Relaxed structures from a DFT study of these cases:
- MoO2Cl2 adsorbed on a full inhibitor layer of butanoic acid (bound by nPrCOOH + OH* → C4H7O2* + H2O; 4.5 per nm²) on amorphous Al2O3 with 7.2 OH per nm²
- the reaction [C4H7O2]* + MoO2Cl2 → Cl* + [C4H7O2]MoO2Cl* at a full inhibitor layer of butanoic acid (bound by nPrCOOH + OH* → C4H7O2* + H2O; 4.5 per nm²) on amorphous Al2O3 with 7.2 OH per nm²
- the reaction O-H* + MoO2Cl2 → O-MoO2Cl* + HCl at a full inhibitor layer of butanoic acid (bound by nPrCOOH + OH* → C4H7O2* + H2O; 4.5 per nm²) on amorphous Al2O3 with 7.2 OH per nm²
- MoO2Cl2 adsorbed on a full inhibitor layer of butanoic acid (bound by nPrCOOH + OH* → C4H7O2* + H2O; 4.5 per nm²), less one molecule per cell, on amorphous Al2O3 with 7.2 OH per nm²
- the reaction [C4H7O2]* + MoO2Cl2 → Cl* + [C4H7O2]MoO2Cl* at a full inhibitor layer of butanoic acid (bound by nPrCOOH + OH* → C4H7O2* + H2O; 4.5 per nm²), less one molecule per cell, on amorphous Al2O3 with 7.2 OH per nm²
- the reaction O-H* + MoO2Cl2 → O-MoO2Cl* + HCl at a full inhibitor layer of butanoic acid (bound by nPrCOOH + OH* → C4H7O2* + H2O; 4.5 per nm²), less one molecule per cell, on amorphous Al2O3 with 7.2 OH per nm²

They can include metastable forms and reference structures, such as a clean host or a free molecule. Learned potentials proposed many of the starting structures, and made any amorphous part.

A slab (Al36C20H44O66), relaxed in r2SCAN+rVV10 with the first 52 atoms held:
166
Lattice="10.3634 0 0 -0.0736 10.699 0 0 0 30" pbc="T T F"
H 0.559 4.656 6
H 9.607 0.713 6.199
H 5.632 10.403 6.731
O 0.467 5.129 6.829
O 9.748 10.666 6.761
H 9.216 6.821 7.071
O 5.081 10.394 7.52
H 5.85 3.325 7.611
H 1.074 0.032 7.696
O 8.667 6.339 7.703
O 9.895 2.857 7.856
O 7.309 9.059 7.923
O 7.394 1.112 8.008
O 5.21 2.731 8.013
O 2.407 3.369 8.13
Al 9.449 4.684 8.081
Al 1.776 5.05 8.104
O 2.843 6.349 8.106
Al 8.641 10.293 8.097
O 1.708 0.529 8.281
Al 1.059 2.227 8.485
Al 5.694 1.061 8.626
O 7.882 4.029 8.639
O 9.609 8.793 8.656
Al 8.473 2.212 8.85
Al 5.698 9.097 8.78
Al 8.071 7.672 8.858
O 3.776 9.044 9.201
Al 3.864 3.176 9.336
O 0.419 4.942 9.326
O 9.387 0.712 9.424
Al 3.141 7.388 9.432
O 4.031 1.361 9.509
O 6.329 7.542 9.528
Al 2.936 10.63 9.5
O 5.972 10.427 9.972
Al 6.879 4.149 10.114
O 0.801 2.328 10.245
O 5.134 4.168 10.174
Al 10.305 8.272 10.16
O 1.593 7.613 10.329
O 9.011 7.104 10.36
O 7.605 2.534 10.503
O 2.728 4.054 10.619
Al 0.226 0.58 10.739
O 4.096 6.629 10.674
Al 0.954 4.024 10.781
O 1.936 10.629 10.955
O 7.274 5.504 11.122
Al 5.875 6.843 11.183
O 9.971 9.604 11.252
Al 4.009 4.947 11.604
Al 8.883 5.942 11.71
Al 5.946 10.133 11.664
O 10.056 4.563 11.945
Al 8.08 1.801 12.081
Al 1.988 7.216 12.081
O 6.369 8.413 12.18
O 9.811 1.334 12.252
O 7.101 0.438 12.525
O 5.28 5.911 12.571
O 0.247 7.431 12.636
Al 2.542 10.391 12.649
O 4.43 10.498 12.564
O 4.505 3.54 12.735
O 2.501 5.636 12.678
Al 10.095 9.152 12.9
O 2.715 8.546 12.999
O 2.329 1.449 13.197
O 7.603 3.084 13.17
O 0.881 10.245 13.542
O 8.627 5.939 13.552
Al 3.485 2.575 13.75
Al 5.989 3.274 13.724
Al 0.476 1.234 13.789
Al 9.751 4.371 13.787
Al 7.082 8.467 13.829
O 8.825 8.637 14.002
Al 5.13 0.134 14.202
Al 5.209 6.136 14.247
O 0.282 2.916 14.353
Al 9.985 7.05 14.398
O 5.011 1.865 14.484
O 0.563 5.54 14.514
Al 2.302 5.496 14.566
O 3.646 6.713 14.715
H 1.677 3.386 14.808
O 2.642 3.738 14.825
O 6.582 7.086 14.771
Al 2.802 8.339 14.846
O 6.477 9.896 14.769
O 5.99 4.641 14.862
O 3.578 10.041 15.009
O 9.203 0.995 15.054
Al 7.574 5.5 15.143
O 0.979 8.108 15.097
O 8.742 4.148 15.329
H 2.943 10.648 15.478
Al 7.854 10.663 15.623
O 1.657 0.98 15.737
Al 9.482 2.614 15.808
H 0.692 8.564 15.928
O 9.099 6.804 16.065
O 2.201 5.959 16.605
O 6.829 1.008 16.689
O 2.953 8.09 16.714
C 1.457 1.56 16.831
O 8.462 9.591 16.882
O 0.502 2.385 17.022
O 7.462 5.765 17.038
C 8.543 6.4 17.14
C 2.608 6.972 17.229
O 8.371 2.475 17.32
O 0.258 9.313 17.391
C 7.247 1.934 17.455
H 3.355 1.705 17.71
C 9.477 9.63 17.697
H 4.011 4.604 17.836
H 2.533 0.182 17.989
C 2.384 1.268 17.978
H 6.23 3.482 18.394
H 10.14 7.061 18.367
C 9.164 6.595 18.482
H 5.438 1.907 18.578
C 6.399 2.418 18.589
H 9.934 4.594 18.696
C 2.687 6.929 18.738
C 3.985 4.774 18.914
H 9.2 0.501 19.024
H 1.846 4.98 18.981
H 8.516 7.281 19.041
H 3.566 7.51 19.03
H 1.823 7.497 19.103
C 9.148 10.104 19.095
H 8.272 4.784 19.199
H 4.883 5.336 19.186
C 9.252 5.263 19.232
C 1.916 1.777 19.332
H 1.884 2.868 19.319
C 2.728 5.528 19.32
H 8.123 9.805 19.333
H 4.037 3.805 19.41
H 0.886 1.453 19.497
H 8.159 2.546 19.812
H 0.782 9.892 19.828
C 7.112 2.259 19.941
H 7.109 1.203 20.225
C 10.131 9.683 20.175
H 3.845 1.584 20.306
H 10.078 8.599 20.315
H 2.67 5.591 20.411
H 2.794 0.194 20.53
C 2.806 1.285 20.463
C 9.701 5.449 20.673
H 0.298 5.965 20.73
H 6.536 4.16 20.806
C 6.493 3.097 21.05
H 5.445 2.841 21.219
H 9.814 4.485 21.176
H 8.971 6.037 21.237
H 10.009 0.772 21.386
H 2.488 1.684 21.428
C 9.861 10.386 21.497
H 8.856 10.163 21.866
H 7.027 2.945 21.99
H 0.209 10.08 22.266

A slab (Al36C20H44O66), relaxed in r2SCAN+rVV10 with the first 52 atoms held:
166
Lattice="10.3634 0 0 -0.0736 10.699 0 0 0 30" pbc="T T F"
H 0.559 4.656 6
H 9.607 0.713 6.199
H 5.632 10.403 6.731
O 0.467 5.129 6.829
O 9.748 10.666 6.761
H 9.216 6.821 7.071
O 5.081 10.394 7.52
H 5.85 3.325 7.611
H 1.074 0.032 7.696
O 8.667 6.339 7.703
O 9.895 2.857 7.856
O 7.309 9.059 7.923
O 7.394 1.112 8.008
O 5.21 2.731 8.013
O 2.407 3.369 8.13
Al 9.449 4.684 8.081
Al 1.776 5.05 8.104
O 2.843 6.349 8.106
Al 8.641 10.293 8.097
O 1.708 0.529 8.281
Al 1.059 2.227 8.485
Al 5.694 1.061 8.626
O 7.882 4.029 8.639
O 9.609 8.793 8.656
Al 8.473 2.212 8.85
Al 5.698 9.097 8.78
Al 8.071 7.672 8.858
O 3.776 9.044 9.201
Al 3.864 3.176 9.336
O 0.419 4.942 9.326
O 9.387 0.712 9.424
Al 3.141 7.388 9.432
O 4.031 1.361 9.509
O 6.329 7.542 9.528
Al 2.936 10.63 9.5
O 5.972 10.427 9.972
Al 6.879 4.149 10.114
O 0.801 2.328 10.245
O 5.134 4.168 10.174
Al 10.305 8.272 10.16
O 1.593 7.613 10.329
O 9.011 7.104 10.36
O 7.605 2.534 10.503
O 2.728 4.054 10.619
Al 0.226 0.58 10.739
O 4.096 6.629 10.674
Al 0.954 4.024 10.781
O 1.936 10.629 10.955
O 7.274 5.504 11.122
Al 5.875 6.843 11.183
O 9.971 9.604 11.252
Al 4.009 4.947 11.604
Al 8.882 5.942 11.708
Al 5.94 10.133 11.663
O 10.053 4.561 11.941
Al 8.075 1.803 12.083
Al 1.99 7.216 12.079
O 6.37 8.417 12.183
O 9.804 1.327 12.254
O 7.071 0.457 12.538
O 5.281 5.913 12.571
O 0.251 7.431 12.633
O 4.425 10.499 12.56
O 4.51 3.543 12.739
O 2.501 5.635 12.674
Al 2.542 10.392 12.65
Al 10.097 9.151 12.9
O 2.715 8.546 13
O 2.329 1.45 13.201
O 7.612 3.093 13.171
O 8.623 5.942 13.545
O 0.88 10.245 13.545
Al 5.997 3.282 13.729
Al 0.474 1.234 13.792
Al 3.49 2.574 13.751
Al 9.737 4.367 13.782
Al 7.084 8.468 13.833
O 8.826 8.633 13.996
Al 5.145 0.14 14.189
Al 5.208 6.137 14.248
O 0.272 2.914 14.35
Al 9.988 7.044 14.389
O 5.017 1.869 14.487
O 0.561 5.532 14.506
Al 2.299 5.493 14.56
O 3.642 6.709 14.713
H 1.675 3.385 14.805
O 2.639 3.735 14.822
O 6.573 7.093 14.78
Al 2.804 8.337 14.846
O 6.483 9.899 14.772
O 5.996 4.649 14.869
O 3.591 10.038 15.006
O 9.196 0.997 15.063
O 0.981 8.1 15.096
Al 7.577 5.523 15.155
O 8.736 4.154 15.329
H 2.968 10.641 15.487
Al 7.852 10.661 15.635
O 1.648 0.981 15.746
Al 9.473 2.62 15.807
H 0.693 8.543 15.936
O 9.069 6.777 16.029
O 2.202 5.952 16.604
O 6.844 0.995 16.721
O 2.954 8.083 16.714
C 1.446 1.568 16.835
O 8.466 9.562 16.865
O 0.495 2.401 17.018
O 7.5 5.732 17.087
C 8.625 6.286 17.129
C 2.609 6.964 17.229
O 8.365 2.496 17.328
O 0.245 9.249 17.412
C 7.259 1.927 17.485
C 9.46 9.573 17.7
H 3.325 1.752 17.754
H 3.992 4.576 17.854
H 2.545 0.198 17.987
C 2.363 1.278 17.992
H 10.168 5.406 18.12
C 9.478 6.236 18.344
H 6.141 3.415 18.405
H 10.108 7.125 18.39
C 6.419 2.381 18.637
H 5.51 1.783 18.689
C 2.689 6.919 18.737
C 3.965 4.752 18.931
H 1.83 4.974 18.988
H 3.576 7.489 19.028
H 9.15 0.418 19.05
H 1.833 7.499 19.101
C 9.107 10.019 19.1
H 4.868 5.308 19.201
C 1.851 1.747 19.346
C 2.713 5.521 19.327
H 8.083 9.704 19.318
H 1.782 2.836 19.351
H 4.007 3.785 19.434
H 7.985 5.175 19.438
H 0.83 1.383 19.486
C 8.716 5.962 19.632
H 8.181 2.801 19.787
H 8.14 6.852 19.91
H 0.735 9.809 19.852
C 7.198 2.354 19.959
H 7.372 1.314 20.249
C 10.082 9.583 20.182
H 10.035 8.496 20.294
H 3.762 1.623 20.363
H 2.646 5.591 20.417
H 2.777 0.175 20.524
C 2.737 1.267 20.487
H 10.156 4.617 20.53
H 6.338 4.137 20.847
C 9.636 5.548 20.772
H 0.038 6.304 20.969
C 6.491 3.084 21.091
H 5.511 2.651 21.303
H 9.937 0.641 21.434
H 2.375 1.623 21.453
C 9.793 10.252 21.519
H 9.075 5.39 21.695
H 8.785 10.014 21.871
H 7.08 3.032 22.008
H 0.135 9.931 22.287

A slab (Al36C20Cl2H44MoO68), relaxed in r2SCAN+rVV10 with the first 52 atoms held:
171
Lattice="10.3634 0 0 -0.0736 10.699 0 0 0 30" pbc="T T F"
H 0.559 4.656 6
H 9.607 0.713 6.199
H 5.632 10.403 6.731
O 0.467 5.129 6.829
O 9.748 10.666 6.761
H 9.216 6.821 7.071
O 5.081 10.394 7.52
H 5.85 3.325 7.611
H 1.074 0.032 7.696
O 8.667 6.339 7.703
O 9.895 2.857 7.856
O 7.309 9.059 7.923
O 7.394 1.112 8.008
O 5.21 2.731 8.013
O 2.407 3.369 8.13
Al 9.449 4.684 8.081
Al 1.776 5.05 8.104
O 2.843 6.349 8.106
Al 8.641 10.293 8.097
O 1.708 0.529 8.281
Al 1.059 2.227 8.485
Al 5.694 1.061 8.626
O 7.882 4.029 8.639
O 9.609 8.793 8.656
Al 8.473 2.212 8.85
Al 5.698 9.097 8.78
Al 8.071 7.672 8.858
O 3.776 9.044 9.201
Al 3.864 3.176 9.336
O 0.419 4.942 9.326
O 9.387 0.712 9.424
Al 3.141 7.388 9.432
O 4.031 1.361 9.509
O 6.329 7.542 9.528
Al 2.936 10.63 9.5
O 5.972 10.427 9.972
Al 6.879 4.149 10.114
O 0.801 2.328 10.245
O 5.134 4.168 10.174
Al 10.305 8.272 10.16
O 1.593 7.613 10.329
O 9.011 7.104 10.36
O 7.605 2.534 10.503
O 2.728 4.054 10.619
Al 0.226 0.58 10.739
O 4.096 6.629 10.674
Al 0.954 4.024 10.781
O 1.936 10.629 10.955
O 7.274 5.504 11.122
Al 5.875 6.843 11.183
O 9.971 9.604 11.252
Al 4.009 4.947 11.604
Al 5.919 10.118 11.64
Al 8.892 5.937 11.715
O 10.024 4.514 11.939
Al 8.031 1.827 12.112
Al 1.982 7.2 12.052
O 9.758 1.318 12.243
O 6.381 8.451 12.205
O 4.402 10.52 12.479
O 6.884 0.554 12.628
O 5.283 5.934 12.572
O 0.238 7.39 12.577
O 2.484 5.625 12.657
Al 2.57 10.399 12.662
O 4.533 3.581 12.76
O 2.685 8.558 12.935
Al 10.146 9.137 12.913
O 2.342 1.536 13.135
O 7.661 3.175 13.17
O 8.575 5.922 13.542
Al 0.597 1.344 13.635
O 0.875 10.319 13.553
Al 3.521 2.606 13.771
Al 6.033 3.342 13.764
Al 9.57 4.271 13.806
Al 7.11 8.505 13.874
O 8.847 8.583 13.94
Al 5.315 0.234 14.009
Al 5.202 6.178 14.245
Al 9.956 6.982 14.323
O -0.007 2.758 14.441
O 5.052 1.908 14.468
O 0.494 5.443 14.456
Al 2.236 5.518 14.532
O 3.618 6.73 14.655
O 2.625 3.757 14.821
O 6.561 7.133 14.807
Al 2.813 8.367 14.775
O 3.566 10.085 14.832
O 5.978 4.702 14.894
O 6.421 9.863 14.851
H 1.725 3.385 14.985
O 0.982 8.075 14.959
Al 7.541 5.59 15.242
O 8.647 4.222 15.416
H 3.128 10.644 15.505
O 8.319 1.225 15.589
H 0.641 8.625 15.695
O 1.693 1.193 15.857
Al 9.182 2.65 15.988
O 9.106 6.87 16.012
Al 7.303 10.675 16.174
O 2.14 5.973 16.484
O 2.917 8.093 16.64
O 10.064 9.705 16.597
C 1.386 1.827 16.889
H 4.336 4.939 16.983
O 0.241 2.373 17.095
O 7.524 5.926 17.141
C 8.62 6.536 17.15
C 2.628 6.944 17.126
Cl 5.617 0.624 17.378
H 3.01 2.898 17.635
O 8.099 9.847 17.614
C 9.44 9.811 17.634
O 8.163 3.062 17.725
H 3.088 1.203 18.005
C 2.402 2.05 17.978
C 4.624 4.972 18.034
H 5.456 5.668 18.132
H 10.122 7.538 18.244
H 4.994 3.975 18.277
H 0.463 5.254 18.4
C 9.338 6.806 18.422
H 1.417 8.735 18.436
H 1.723 10.42 18.373
C 2.909 6.754 18.588
C 7.764 2.588 18.785
H 2.641 4.652 18.802
H 9.256 4.715 18.935
C 3.451 5.371 18.913
H 3.584 7.547 18.902
C 9.965 5.535 19.013
C 1.219 9.661 18.967
C 10.091 9.919 18.98
O 7.961 1.33 19.088
H 1.972 6.906 19.129
H 8.605 7.212 19.126
Cl 5.908 8.424 19.096
H 1.253 3.274 19.317
H 9.94 0.223 19.355
C 1.809 2.336 19.354
H 7.06 4.451 19.487
H 1.066 1.571 19.59
H 9.589 9.246 19.675
Mo 6.796 10.477 19.66
C 7.092 3.418 19.835
H 6.059 3.064 19.923
H 3.74 5.361 19.969
H 3.639 3.104 20.233
H 2.884 9.494 20.349
C 2.866 2.365 20.447
C 1.798 9.597 20.372
O 5.612 0.536 20.478
H 3.363 1.4 20.539
C -0.003 5.754 20.468
H 0.628 6.637 20.591
H 0.551 4.899 20.863
H 1.392 8.746 20.926
O 7.824 9.947 20.886
H 1.558 10.495 20.945
H 8.823 3.545 21.123
H 9.477 5.904 21.092
C 7.761 3.299 21.209
H 2.427 2.614 21.416
H 7.706 2.263 21.551
H 7.127 5.26 21.894
C 7.086 4.216 22.217
H 6.034 3.949 22.338
H 7.564 4.148 23.195

A slab (Al36C20Cl2H44MoO68), relaxed in r2SCAN+rVV10 with the first 52 atoms held:
171
Lattice="10.3634 0 0 -0.0736 10.699 0 0 0 30" pbc="T T F"
H 0.559 4.656 6
H 9.607 0.713 6.199
H 5.632 10.403 6.731
O 0.467 5.129 6.829
O 9.748 10.666 6.761
H 9.216 6.821 7.071
O 5.081 10.394 7.52
H 5.85 3.325 7.611
H 1.074 0.032 7.696
O 8.667 6.339 7.703
O 9.895 2.857 7.856
O 7.309 9.059 7.923
O 7.394 1.112 8.008
O 5.21 2.731 8.013
O 2.407 3.369 8.13
Al 9.449 4.684 8.081
Al 1.776 5.05 8.104
O 2.843 6.349 8.106
Al 8.641 10.293 8.097
O 1.708 0.529 8.281
Al 1.059 2.227 8.485
Al 5.694 1.061 8.626
O 7.882 4.029 8.639
O 9.609 8.793 8.656
Al 8.473 2.212 8.85
Al 5.698 9.097 8.78
Al 8.071 7.672 8.858
O 3.776 9.044 9.201
Al 3.864 3.176 9.336
O 0.419 4.942 9.326
O 9.387 0.712 9.424
Al 3.141 7.388 9.432
O 4.031 1.361 9.509
O 6.329 7.542 9.528
Al 2.936 10.63 9.5
O 5.972 10.427 9.972
Al 6.879 4.149 10.114
O 0.801 2.328 10.245
O 5.134 4.168 10.174
Al 10.305 8.272 10.16
O 1.593 7.613 10.329
O 9.011 7.104 10.36
O 7.605 2.534 10.503
O 2.728 4.054 10.619
Al 0.226 0.58 10.739
O 4.096 6.629 10.674
Al 0.954 4.024 10.781
O 1.936 10.629 10.955
O 7.274 5.504 11.122
Al 5.875 6.843 11.183
O 9.971 9.604 11.252
Al 4.009 4.947 11.604
Al 5.923 10.127 11.648
Al 8.891 5.933 11.712
O 10.02 4.51 11.935
Al 8.038 1.826 12.108
Al 1.985 7.2 12.053
O 9.765 1.323 12.241
O 6.376 8.452 12.205
O 4.403 10.515 12.5
O 6.909 0.551 12.618
O 5.28 5.934 12.572
O 0.241 7.39 12.575
O 2.484 5.623 12.655
Al 2.566 10.393 12.66
O 4.543 3.579 12.761
O 2.685 8.556 12.947
Al 10.143 9.137 12.913
O 2.35 1.525 13.139
O 7.678 3.173 13.177
O 8.569 5.916 13.534
Al 0.598 1.345 13.627
O 0.873 10.317 13.557
Al 3.527 2.603 13.768
Al 6.044 3.336 13.769
Al 9.55 4.256 13.802
Al 7.106 8.506 13.872
O 8.843 8.58 13.933
Al 5.273 0.209 14.056
Al 5.197 6.172 14.246
Al 9.956 6.973 14.312
O 0.012 2.76 14.444
O 0.487 5.433 14.447
O 5.054 1.902 14.469
Al 2.227 5.504 14.529
O 3.611 6.716 14.663
O 2.617 3.744 14.813
O 6.548 7.137 14.807
Al 2.81 8.351 14.79
O 5.986 4.701 14.895
O 6.432 9.872 14.856
O 3.571 10.069 14.87
H 1.708 3.374 14.954
O 0.978 8.064 14.965
Al 7.544 5.605 15.242
O 8.645 4.219 15.425
H 3.114 10.637 15.528
O 8.382 1.227 15.634
H 0.632 8.613 15.701
O 1.739 1.17 15.894
Al 9.228 2.668 16.021
O 9.057 6.849 15.964
Al 7.332 10.682 16.169
O 2.117 5.947 16.482
O 10.031 9.656 16.596
O 2.904 8.06 16.658
C 1.444 1.83 16.914
H 4.384 5.051 16.998
O 0.322 2.431 17.088
C 8.68 6.442 17.128
C 2.591 6.915 17.138
O 7.552 5.908 17.183
Cl 5.656 0.721 17.344
C 9.417 9.738 17.641
O 8.076 9.81 17.619
H 3.085 2.842 17.711
O 8.281 3.083 17.788
C 2.437 2.016 18.032
H 3.089 1.143 18.081
C 4.622 5.014 18.062
H 10.27 5.623 18.107
H 5.44 5.712 18.245
H 10.271 7.361 18.155
H 4.989 4.006 18.254
C 9.618 6.496 18.275
H 1.634 10.419 18.295
H 1.468 8.72 18.388
C 2.824 6.715 18.61
H 2.622 4.604 18.732
C 7.804 2.562 18.795
C 3.404 5.341 18.908
C 1.22 9.632 18.92
H 3.462 7.52 18.966
Cl 5.749 8.498 18.964
C 10.08 9.786 18.986
O 8.003 1.296 19.07
H 1.867 6.813 19.128
H 1.253 3.261 19.324
H 9.881 0.042 19.442
C 1.807 2.321 19.387
H 6.865 4.34 19.423
H 1.053 1.561 19.611
H 8.297 5.559 19.646
C 8.962 6.42 19.643
H 9.626 9.033 19.633
Mo 6.777 10.458 19.604
C 7.032 3.339 19.811
H 8.322 7.293 19.8
H 6.057 2.86 19.94
H 3.65 5.299 19.973
H 2.962 9.66 20.209
H 3.614 3.104 20.297
C 1.874 9.632 20.293
O 5.638 0.548 20.463
C 2.835 2.37 20.507
H 3.33 1.408 20.633
H 0.263 5.427 20.621
C 9.976 6.294 20.769
H 0.251 7.177 20.835
O 7.79 9.825 20.793
H 1.611 8.738 20.862
H 1.562 10.494 20.887
H 8.764 3.739 21.042
C 7.741 3.372 21.171
H 2.371 2.64 21.459
H 7.82 2.355 21.564
H 9.478 6.181 21.733
H 6.898 5.28 21.768
C 6.983 4.258 22.149
H 5.972 3.878 22.31
H 7.485 4.301 23.117

A slab (Al36C16Cl2H38MoO67), relaxed in r2SCAN+rVV10 with the first 52 atoms held:
160
Lattice="10.3634 0 0 -0.0736 10.699 0 0 0 30" pbc="T T F"
H 0.559 4.656 6
H 9.607 0.713 6.199
H 5.632 10.403 6.731
O 0.467 5.129 6.829
O 9.748 10.666 6.761
H 9.216 6.821 7.071
O 5.081 10.394 7.52
H 5.85 3.325 7.611
H 1.074 0.032 7.696
O 8.667 6.339 7.703
O 9.895 2.857 7.856
O 7.309 9.059 7.923
O 7.394 1.112 8.008
O 5.21 2.731 8.013
O 2.407 3.369 8.13
Al 9.449 4.684 8.081
Al 1.776 5.05 8.104
O 2.843 6.349 8.106
Al 8.641 10.293 8.097
O 1.708 0.529 8.281
Al 1.059 2.227 8.485
Al 5.694 1.061 8.626
O 7.882 4.029 8.639
O 9.609 8.793 8.656
Al 8.473 2.212 8.85
Al 5.698 9.097 8.78
Al 8.071 7.672 8.858
O 3.776 9.044 9.201
Al 3.864 3.176 9.336
O 0.419 4.942 9.326
O 9.387 0.712 9.424
Al 3.141 7.388 9.432
O 4.031 1.361 9.509
O 6.329 7.542 9.528
Al 2.936 10.63 9.5
O 5.972 10.427 9.972
Al 6.879 4.149 10.114
O 0.801 2.328 10.245
O 5.134 4.168 10.174
Al 10.305 8.272 10.16
O 1.593 7.613 10.329
O 9.011 7.104 10.36
O 7.605 2.534 10.503
O 2.728 4.054 10.619
Al 0.226 0.58 10.739
O 4.096 6.629 10.674
Al 0.954 4.024 10.781
O 1.936 10.629 10.955
O 7.274 5.504 11.122
Al 5.875 6.843 11.183
O 9.971 9.604 11.252
Al 4.009 4.947 11.604
Al 5.937 10.127 11.644
Al 8.886 5.933 11.698
O 10.07 4.567 11.954
Al 8.052 1.818 12.105
Al 1.969 7.259 12.068
O 6.385 8.428 12.169
O 9.772 1.308 12.268
O 4.411 10.508 12.468
O 6.967 0.521 12.573
O 2.475 5.646 12.573
O 5.231 5.972 12.624
O 0.27 7.455 12.69
Al 2.553 10.398 12.705
O 4.496 3.603 12.78
Al 10.071 9.162 12.899
O 2.735 8.503 13.041
O 2.293 1.476 13.175
O 7.6 3.141 13.159
O 8.621 5.944 13.503
O 0.87 10.228 13.557
Al 3.478 2.565 13.738
Al 0.443 1.221 13.843
Al 6 3.334 13.768
Al 9.709 4.369 13.805
Al 7.058 8.479 13.84
O 8.8 8.64 13.975
Al 5.199 0.197 14.066
Al 2.264 5.414 14.31
Al 5.14 6.144 14.325
O 0.236 2.923 14.377
O 5.022 1.902 14.461
O 0.565 5.547 14.544
Al 9.962 7.081 14.472
O 3.494 10.17 14.748
H 1.611 3.361 14.783
O 2.586 3.725 14.778
O 6.513 7.123 14.792
O 6.451 9.907 14.755
O 6.034 4.7 14.923
O 3.496 6.592 14.882
Al 2.764 8.366 14.882
O 9.124 1.025 15.052
Al 7.652 5.618 15.077
H 3.021 0.033 15.347
O 8.687 4.168 15.349
O 0.995 8.069 15.266
O 1.55 0.967 15.687
Al 7.815 10.661 15.655
Al 9.405 2.628 15.853
O 8.868 6.711 15.94
H 0.692 8.391 16.163
H 9.392 6.26 16.626
O 3.346 8.604 16.641
O 6.787 0.948 16.727
C 1.396 1.538 16.8
O 8.486 9.498 16.751
O 0.42 2.326 17.041
O 8.229 2.526 17.324
H 5.255 6.141 17.312
H 3.202 0.675 17.516
C 7.136 1.932 17.465
H 6.468 7.395 17.621
O 0.046 8.845 17.648
C 3.224 7.931 17.708
O 0.202 5.484 17.779
O 2.378 7.003 17.788
C 9.285 9.329 17.759
C 2.396 1.311 17.893
H 5.473 3.059 18.024
H 2.816 2.293 18.133
C 5.889 6.591 18.083
O 2.755 4.45 18.247
H 6.589 5.823 18.424
C 6.185 2.386 18.526
H 4.754 9.127 18.513
C 4.146 8.28 18.837
H 5.595 1.526 18.854
Mo 1.511 5.42 18.859
H 1.433 10.368 18.967
H 7.652 9.738 19.058
C 8.745 9.789 19.096
H 9.077 0.157 19.161
C 1.787 0.707 19.163
C 5.035 7.099 19.236
H 7.428 3.95 19.314
H 0.874 1.255 19.404
H 9.057 7.063 19.406
H 4.412 6.292 19.625
C 6.854 3.102 19.693
H 3.535 8.583 19.691
H 3.704 0.306 20.107
H 5.663 7.424 20.068
H 7.588 2.434 20.155
C 2.752 0.795 20.335
H 5.066 4.184 20.27
C 8.799 7.59 20.329
H 0.024 9.04 20.253
C 9.297 9.028 20.293
Cl 0.584 3.931 20.355
H 7.713 7.558 20.436
H 2.963 1.839 20.581
C 5.835 3.557 20.727
Cl 1.826 6.857 20.69
H 2.338 0.316 21.225
H 5.329 2.704 21.185
H 9.237 7.035 21.159
H 9.004 9.548 21.209
H 6.313 4.13 21.524
